Relaxed structures: Pmc21 AlGaN2(100) [wurtzite (11-20)] on P-4m2 Si3Ge(112) [diamond structure (110)]

3 cells of AlGaN2(100) on 2 of Si3Ge(112), with [010] along [1-10]; the film is strained by +1.6% and +0.7% in the plane and −0.5% along its normal. The learned potential PET-MAD placed the film on the substrate, for up to three pairs of terminations. DFT then relaxed up to 6 Å on each side of the interface, with the rest of the substrate held and the rest of the film rigid, and the same atoms of each slab alone.

The strained slab of Pmc21 AlGaN2(100) [wurtzite (11-20)] alone (36 Al, 36 Ga and 72 N atoms), relaxed in r2SCAN+rVV10:
144
Lattice="5.4703 0 0 0 15.5087 0 0 0 30.24" pbc="T T F"
N 1.198 1.589 6.562
N 3.055 4.174 6.563
N 1.198 6.759 6.562
N 3.055 9.343 6.562
N 1.198 11.928 6.562
N 3.055 14.513 6.562
Ga 2.873 2.356 6.725
Ga 1.381 4.941 6.725
Ga 2.873 7.526 6.725
Ga 1.38 10.111 6.725
Ga 2.872 12.695 6.725
Ga 1.381 15.28 6.725
Al 0.281 2.233 8.039
Al 3.972 4.818 8.039
Al 0.281 7.402 8.039
Al 3.972 9.987 8.039
Al 0.281 12.572 8.039
Al 3.972 15.157 8.039
N 3.997 1.552 8.066
N 0.256 4.137 8.066
N 3.997 6.722 8.066
N 0.256 9.306 8.066
N 3.997 11.891 8.066
N 0.256 14.476 8.066
N 1.175 1.64 9.644
N 3.078 4.224 9.644
N 1.174 6.81 9.644
N 3.078 9.394 9.644
N 1.174 11.979 9.644
N 3.078 14.563 9.644
Ga 3.038 2.246 9.654
Ga 1.215 4.831 9.654
Ga 3.037 7.415 9.654
Ga 1.215 10.001 9.654
Ga 3.037 12.585 9.654
Ga 1.215 15.17 9.654
N 3.995 1.565 11.203
Al 0.295 2.245 11.199
N 0.258 4.154 11.203
Al 3.957 4.826 11.2
N 3.995 6.735 11.203
Al 0.295 7.414 11.199
N 0.258 9.323 11.203
Al 3.957 9.995 11.2
N 3.995 11.904 11.203
Al 0.295 12.584 11.199
N 0.258 14.493 11.203
Al 3.957 15.165 11.2
N 1.182 1.648 12.763
Ga 3.045 2.24 12.763
N 3.069 4.218 12.762
Ga 1.21 4.837 12.762
N 1.182 6.818 12.763
Ga 3.045 7.41 12.763
N 3.069 9.388 12.762
Ga 1.21 10.006 12.762
N 1.182 11.988 12.763
Ga 3.045 12.579 12.763
N 3.069 14.557 12.762
Ga 1.21 15.176 12.762
N 4 1.566 14.326
Al 0.299 2.251 14.326
N 0.266 4.164 14.325
Al 3.958 4.826 14.326
N 4 6.735 14.326
Al 0.299 7.421 14.326
N 0.266 9.334 14.325
Al 3.958 9.995 14.326
N 4 11.905 14.326
Al 0.299 12.59 14.326
N 0.266 14.504 14.325
Al 3.958 15.165 14.326
N 1.182 1.648 15.889
Ga 3.045 2.24 15.89
N 3.069 4.218 15.889
Ga 1.21 4.837 15.889
N 1.182 6.818 15.889
Ga 3.045 7.41 15.89
N 3.069 9.388 15.889
Ga 1.21 10.006 15.889
N 1.182 11.988 15.889
Ga 3.045 12.579 15.89
N 3.069 14.557 15.889
Ga 1.21 15.176 15.889
N 4 1.566 17.453
Al 0.299 2.251 17.453
N 0.266 4.164 17.452
Al 3.958 4.826 17.452
N 4 6.735 17.453
Al 0.299 7.421 17.453
N 0.266 9.334 17.452
Al 3.958 9.995 17.452
N 4 11.905 17.453
Al 0.299 12.59 17.453
N 0.266 14.504 17.452
Al 3.958 15.165 17.452
N 1.188 1.641 19.009
Ga 3.046 2.244 19.012
N 3.071 4.222 19.011
Ga 1.214 4.833 19.013
N 1.188 6.811 19.009
Ga 3.046 7.413 19.012
N 3.071 9.392 19.011
Ga 1.214 10.002 19.013
N 1.188 11.98 19.009
Ga 3.046 12.583 19.012
N 3.071 14.561 19.011
Ga 1.214 15.172 19.013
N 3.99 1.577 20.576
Al 0.297 2.249 20.552
N 0.271 4.162 20.576
Al 3.965 4.834 20.552
N 3.99 6.747 20.576
Al 0.297 7.419 20.552
N 0.271 9.332 20.576
Al 3.965 10.003 20.552
N 3.99 11.916 20.576
Al 0.297 12.588 20.552
N 0.271 14.502 20.576
Al 3.965 15.173 20.552
N 1.194 1.632 22.139
N 3.068 4.218 22.139
N 1.194 6.802 22.139
N 3.068 9.387 22.139
N 1.194 11.971 22.139
N 3.068 14.557 22.139
Ga 3.033 2.241 22.188
Ga 1.227 4.825 22.191
Ga 3.033 7.411 22.188
Ga 1.227 9.995 22.191
Ga 3.033 12.58 22.188
Ga 1.227 15.164 22.191
Al 0.116 2.352 23.469
Al 4.145 4.936 23.471
Al 0.116 7.521 23.469
Al 4.145 10.106 23.471
Al 0.116 12.691 23.469
Al 4.145 15.276 23.471
N 4.003 1.532 23.677
N 0.257 4.116 23.679
N 4.003 6.702 23.677
N 0.257 9.286 23.679
N 4.003 11.871 23.677
N 0.257 14.455 23.679

The interface (36 Al, 36 Ga, 24 Ge, 8 H, 72 N and 72 Si atoms), relaxed in r2SCAN+rVV10:
248
Lattice="5.4703 0 0 0 15.5087 0 0 0 56" pbc="T T F"
H 3.58 1.839 7.347
H 0.528 3.796 7.332
H 3.625 5.804 7.316
H 3.58 9.593 7.347
H 0.528 11.55 7.332
H 3.625 13.559 7.316
H 0.485 7.722 7.359
H 0.485 15.477 7.359
Si 1.407 3.798 8.54
Si 1.407 11.552 8.54
Si 2.723 1.865 8.573
Ge 2.717 5.775 8.557
Si 1.353 7.719 8.576
Si 2.723 9.62 8.573
Ge 2.717 13.53 8.557
Si 1.353 15.473 8.576
Si 4.115 1.853 10.46
Ge 0.006 3.818 10.469
Si 4.096 5.774 10.495
Si 5.467 7.686 10.488
Si 4.115 9.607 10.46
Ge 0.006 11.573 10.469
Si 4.096 13.529 10.495
Si 5.467 15.441 10.488
Ge 2.735 1.874 12.412
Si 1.366 3.836 12.435
Si 2.737 5.747 12.416
Si 1.374 7.663 12.392
Ge 2.735 9.629 12.412
Si 1.366 11.59 12.435
Si 2.737 13.502 12.416
Si 1.374 15.418 12.392
Si 0 3.805 14.349
Si 4.103 5.724 14.329
Ge 0 7.682 14.349
Si 0 11.559 14.349
Si 4.103 13.478 14.329
Ge 0 15.436 14.349
Si 4.103 1.885 14.368
Si 4.103 9.64 14.368
Si 2.735 1.875 16.287
Si 1.368 3.794 16.268
Ge 2.735 5.752 16.287
Si 1.368 7.71 16.306
Si 2.735 9.629 16.287
Si 1.368 11.549 16.268
Ge 2.735 13.507 16.287
Si 1.368 15.465 16.306
Si 4.103 1.865 18.207
Ge 0 3.823 18.226
Si 4.103 5.781 18.245
Si 0 7.7 18.226
Si 4.103 9.619 18.207
Ge 0 11.577 18.226
Si 4.103 13.535 18.245
Si 0 15.454 18.226
Si 1.368 7.69 20.145
Si 1.368 15.444 20.145
Ge 2.735 1.893 20.164
Si 1.368 3.851 20.184
Si 2.735 5.77 20.164
Ge 2.735 9.648 20.164
Si 1.368 11.606 20.184
Si 2.735 13.525 20.164
Si 4.103 1.922 22.122
Si 0 3.841 22.103
Si 4.103 5.76 22.084
Ge 0 7.718 22.103
Si 4.103 9.676 22.122
Si 0 11.595 22.103
Si 4.103 13.514 22.084
Ge 0 15.472 22.103
Si 2.735 1.911 24.041
Si 1.368 3.831 24.022
Ge 2.735 5.789 24.041
Si 2.735 9.666 24.041
Si 1.368 11.585 24.022
Ge 2.735 13.543 24.041
Si 1.368 7.746 24.061
Si 1.368 15.501 24.061
Si 4.101 1.871 25.91
Ge 5.433 3.842 25.912
Si 5.434 15.46 25.904
Si 4.106 5.831 26.024
Si 5.468 7.742 26.001
Si 4.07 9.628 26.016
Ge 0.01 11.578 26.04
Si 4.098 13.528 26.047
Si 1.442 3.837 27.735
Si 1.363 15.43 27.736
Ge 2.774 1.853 27.853
Si 2.681 5.799 27.931
Si 1.282 7.693 27.994
Si 1.406 11.644 28.02
Si 2.726 13.588 27.985
Ge 2.753 9.654 28.07
Si 0.132 3.786 29.595
Si 4.309 1.88 29.661
Ge 0.112 15.394 29.685
Si 3.948 5.306 29.867
Ge 5.323 7.526 30.022
Si 4.188 9.793 30.085
Si 3.756 13.937 30.128
Si 0.551 11.343 30.192
N 3.09 4.965 31.443
N 1.252 7.555 31.505
N 1.224 12.463 31.518
N 3.043 14.945 31.548
Al 1.393 3.984 31.612
Al 1.389 9.462 31.583
N 3.216 10.032 31.573
Al 3.135 11.993 31.582
Al 1.225 14.437 31.596
Al 3.118 1.418 31.652
Al 2.947 6.806 31.696
N 1.53 2.21 31.861
Ga 4.079 4.065 33.046
N 0.444 4.767 33.104
Ga 0.353 6.713 33.111
N 3.97 7.37 33.139
Ga 0.441 1.497 33.164
N 4.074 2.101 33.19
Ga 4.098 9.335 33.182
N 0.474 9.917 33.186
Ga 0.368 11.881 33.192
N 3.98 12.45 33.205
Ga 4.021 14.422 33.172
N 0.4 15.002 33.192
N 3.104 4.781 34.632
Al 3.122 1.542 34.721
Al 1.318 4.094 34.682
Al 3.107 6.684 34.711
N 1.334 7.37 34.678
Al 1.332 9.277 34.73
N 3.098 9.953 34.72
Al 3.104 11.86 34.747
N 1.342 12.538 34.728
Al 1.304 14.451 34.736
N 3.071 15.127 34.714
N 1.355 2.2 34.779
Ga 4.032 4.099 36.246
Ga 0.394 1.526 36.288
N 4.009 2.13 36.291
N 0.43 4.719 36.256
Ga 0.397 6.68 36.268
N 4.002 7.29 36.263
Ga 4.04 9.266 36.285
N 0.425 9.88 36.277
Ga 0.388 11.862 36.288
N 4.004 12.465 36.288
Ga 4.03 14.45 36.274
N 0.413 15.05 36.289
Al 3.117 1.517 37.836
N 1.348 2.203 37.837
Al 1.306 4.112 37.836
N 3.084 4.774 37.835
Al 3.117 6.687 37.836
N 1.348 7.372 37.837
Al 1.306 9.282 37.836
N 3.084 9.943 37.835
Al 3.117 11.856 37.836
N 1.348 12.542 37.837
Al 1.306 14.451 37.836
N 3.084 15.113 37.835
Ga 0.393 1.528 39.4
N 4 2.12 39.4
Ga 4.028 4.102 39.399
N 0.417 4.72 39.399
Ga 0.393 6.698 39.4
N 4 7.29 39.4
Ga 4.028 9.271 39.399
N 0.417 9.889 39.399
Ga 0.393 11.867 39.4
N 4 12.459 39.4
Ga 4.028 14.441 39.399
N 0.417 15.059 39.399
Al 3.117 1.517 40.963
N 1.348 2.203 40.963
Al 1.306 4.112 40.962
N 3.084 4.774 40.962
Al 3.117 6.687 40.963
N 1.348 7.372 40.963
Al 1.306 9.282 40.962
N 3.084 9.943 40.962
Al 3.117 11.856 40.963
N 1.348 12.542 40.963
Al 1.306 14.451 40.962
N 3.084 15.113 40.962
Ga 0.393 1.528 42.526
N 4 2.12 42.526
Ga 4.028 4.102 42.525
N 0.417 4.72 42.525
Ga 0.393 6.698 42.526
N 4 7.29 42.526
Ga 4.028 9.271 42.525
N 0.417 9.889 42.525
Ga 0.393 11.867 42.526
N 4 12.459 42.526
Ga 4.028 14.441 42.525
N 0.417 15.059 42.525
Al 3.113 1.519 44.084
N 1.343 2.198 44.086
Al 1.306 4.107 44.083
N 3.076 4.779 44.084
Al 3.113 6.688 44.084
N 1.343 7.368 44.086
Al 1.306 9.277 44.083
N 3.076 9.949 44.084
Al 3.113 11.858 44.084
N 1.343 12.537 44.086
Al 1.306 14.446 44.083
N 3.076 15.118 44.084
Ga 0.383 1.52 45.624
N 3.989 2.123 45.648
Ga 4.033 4.105 45.624
N 0.428 4.708 45.648
Ga 0.383 6.69 45.624
N 3.989 7.293 45.648
Ga 4.033 9.275 45.624
N 0.428 9.878 45.648
Ga 0.383 11.859 45.624
N 3.989 12.462 45.648
Ga 4.033 14.444 45.624
N 0.428 15.047 45.648
Al 3.092 1.528 47.245
N 1.337 2.204 47.222
Al 1.327 4.11 47.244
N 3.079 4.792 47.222
Al 3.092 6.697 47.245
N 1.337 7.374 47.222
Al 1.327 9.28 47.244
N 3.079 9.961 47.222
Al 3.092 11.867 47.245
N 1.337 12.543 47.222
Al 1.327 14.449 47.244
N 3.079 15.131 47.222
Ga 0.207 1.4 48.55
Ga 4.21 3.986 48.55
Ga 0.207 6.57 48.55
Ga 4.21 9.156 48.55
Ga 0.207 11.739 48.55
Ga 4.21 14.325 48.55
N 4.006 2.172 48.726
N 0.411 4.757 48.725
N 4.006 7.342 48.726
N 0.411 9.927 48.725
N 4.006 12.511 48.726
N 0.411 15.096 48.725

The strained slab of Pmc21 AlGaN2(100) [wurtzite (11-20)] alone (36 Al, 36 Ga and 72 N atoms), relaxed in r2SCAN+rVV10:
144
Lattice="5.4703 0 0 0 15.5087 0 0 0 30.24" pbc="T T F"
N 1.312 2.157 6.552
N 3.04 4.742 6.552
N 1.312 7.327 6.552
N 3.04 9.912 6.552
N 1.312 12.497 6.552
N 3.04 15.081 6.552
Al 2.897 1.34 6.758
Al 1.455 3.925 6.758
Al 2.897 6.509 6.758
Al 1.455 9.094 6.758
Al 2.897 11.679 6.759
Al 1.455 14.264 6.758
Ga 0.344 1.452 8.049
Ga 4.008 4.036 8.048
Ga 0.344 6.621 8.049
Ga 4.008 9.206 8.048
Ga 0.344 11.791 8.049
Ga 4.008 14.375 8.048
N 3.971 2.059 8.1
N 0.381 4.644 8.1
N 3.971 7.228 8.1
N 0.381 9.813 8.1
N 3.971 12.398 8.1
N 0.381 14.983 8.1
Al 3.078 1.445 9.684
N 1.302 2.117 9.662
Al 1.274 4.03 9.684
N 3.051 4.701 9.662
Al 3.078 6.614 9.684
N 1.302 7.287 9.663
Al 1.275 9.2 9.684
N 3.051 9.871 9.662
Al 3.078 11.784 9.684
N 1.302 12.457 9.662
Al 1.275 14.369 9.684
N 3.051 15.04 9.662
Ga 0.36 1.446 11.225
N 3.971 2.05 11.232
Ga 3.993 4.027 11.222
N 0.381 4.638 11.23
Ga 0.36 6.616 11.225
N 3.971 7.22 11.232
Ga 3.993 9.196 11.222
N 0.381 9.808 11.23
Ga 0.36 11.785 11.225
N 3.971 12.389 11.232
Ga 3.993 14.366 11.222
N 0.381 14.978 11.23
Al 3.08 1.441 12.789
N 1.311 2.126 12.789
Al 1.268 4.036 12.789
N 3.047 4.697 12.788
Al 3.08 6.61 12.789
N 1.311 7.296 12.789
Al 1.268 9.205 12.789
N 3.047 9.867 12.788
Al 3.08 11.78 12.789
N 1.311 12.465 12.789
Al 1.268 14.375 12.789
N 3.047 15.036 12.788
Ga 0.355 1.452 14.352
N 3.963 2.044 14.352
Ga 3.991 4.025 14.352
N 0.379 4.644 14.352
Ga 0.355 6.621 14.352
N 3.963 7.213 14.352
Ga 3.991 9.195 14.352
N 0.379 9.813 14.352
Ga 0.355 11.791 14.352
N 3.963 12.383 14.352
Ga 3.991 14.364 14.352
N 0.379 14.983 14.352
Al 3.08 1.441 15.915
N 1.311 2.126 15.916
Al 1.268 4.036 15.915
N 3.047 4.697 15.915
Al 3.08 6.61 15.915
N 1.311 7.296 15.916
Al 1.268 9.205 15.915
N 3.047 9.867 15.915
Al 3.08 11.78 15.915
N 1.311 12.465 15.916
Al 1.268 14.375 15.915
N 3.047 15.036 15.915
Ga 0.355 1.452 17.479
N 3.963 2.044 17.479
Ga 3.991 4.025 17.478
N 0.379 4.644 17.478
Ga 0.355 6.621 17.479
N 3.963 7.213 17.479
Ga 3.991 9.195 17.478
N 0.379 9.813 17.478
Ga 0.355 11.791 17.479
N 3.963 12.383 17.479
Ga 3.991 14.364 17.478
N 0.379 14.983 17.478
Al 3.076 1.442 19.037
N 1.306 2.122 19.039
Al 1.268 4.031 19.035
N 3.038 4.703 19.037
Al 3.076 6.612 19.037
N 1.306 7.291 19.039
Al 1.268 9.2 19.035
N 3.038 9.872 19.037
Al 3.076 11.782 19.037
N 1.306 12.461 19.039
Al 1.268 14.37 19.035
N 3.038 15.042 19.037
Ga 0.346 1.444 20.577
N 3.952 2.047 20.601
Ga 3.996 4.029 20.577
N 0.391 4.632 20.601
Ga 0.346 6.613 20.577
N 3.952 7.216 20.601
Ga 3.996 9.198 20.577
N 0.391 9.802 20.601
Ga 0.346 11.783 20.577
N 3.952 12.386 20.601
Ga 3.996 14.368 20.577
N 0.391 14.971 20.601
Al 3.054 1.451 22.198
N 1.3 2.128 22.174
Al 1.289 4.034 22.197
N 3.042 4.715 22.174
Al 3.054 6.621 22.198
N 1.3 7.298 22.174
Al 1.289 9.203 22.197
N 3.042 9.885 22.174
Al 3.054 11.79 22.198
N 1.3 12.467 22.174
Al 1.289 14.373 22.197
N 3.042 15.054 22.174
Ga 0.17 1.324 23.503
Ga 4.173 3.91 23.503
Ga 0.17 6.494 23.503
Ga 4.173 9.08 23.503
Ga 0.17 11.663 23.503
Ga 4.173 14.249 23.503
N 3.968 2.096 23.679
N 0.374 4.681 23.678
N 3.968 7.266 23.679
N 0.374 9.85 23.678
N 3.968 12.435 23.679
N 0.374 15.02 23.678
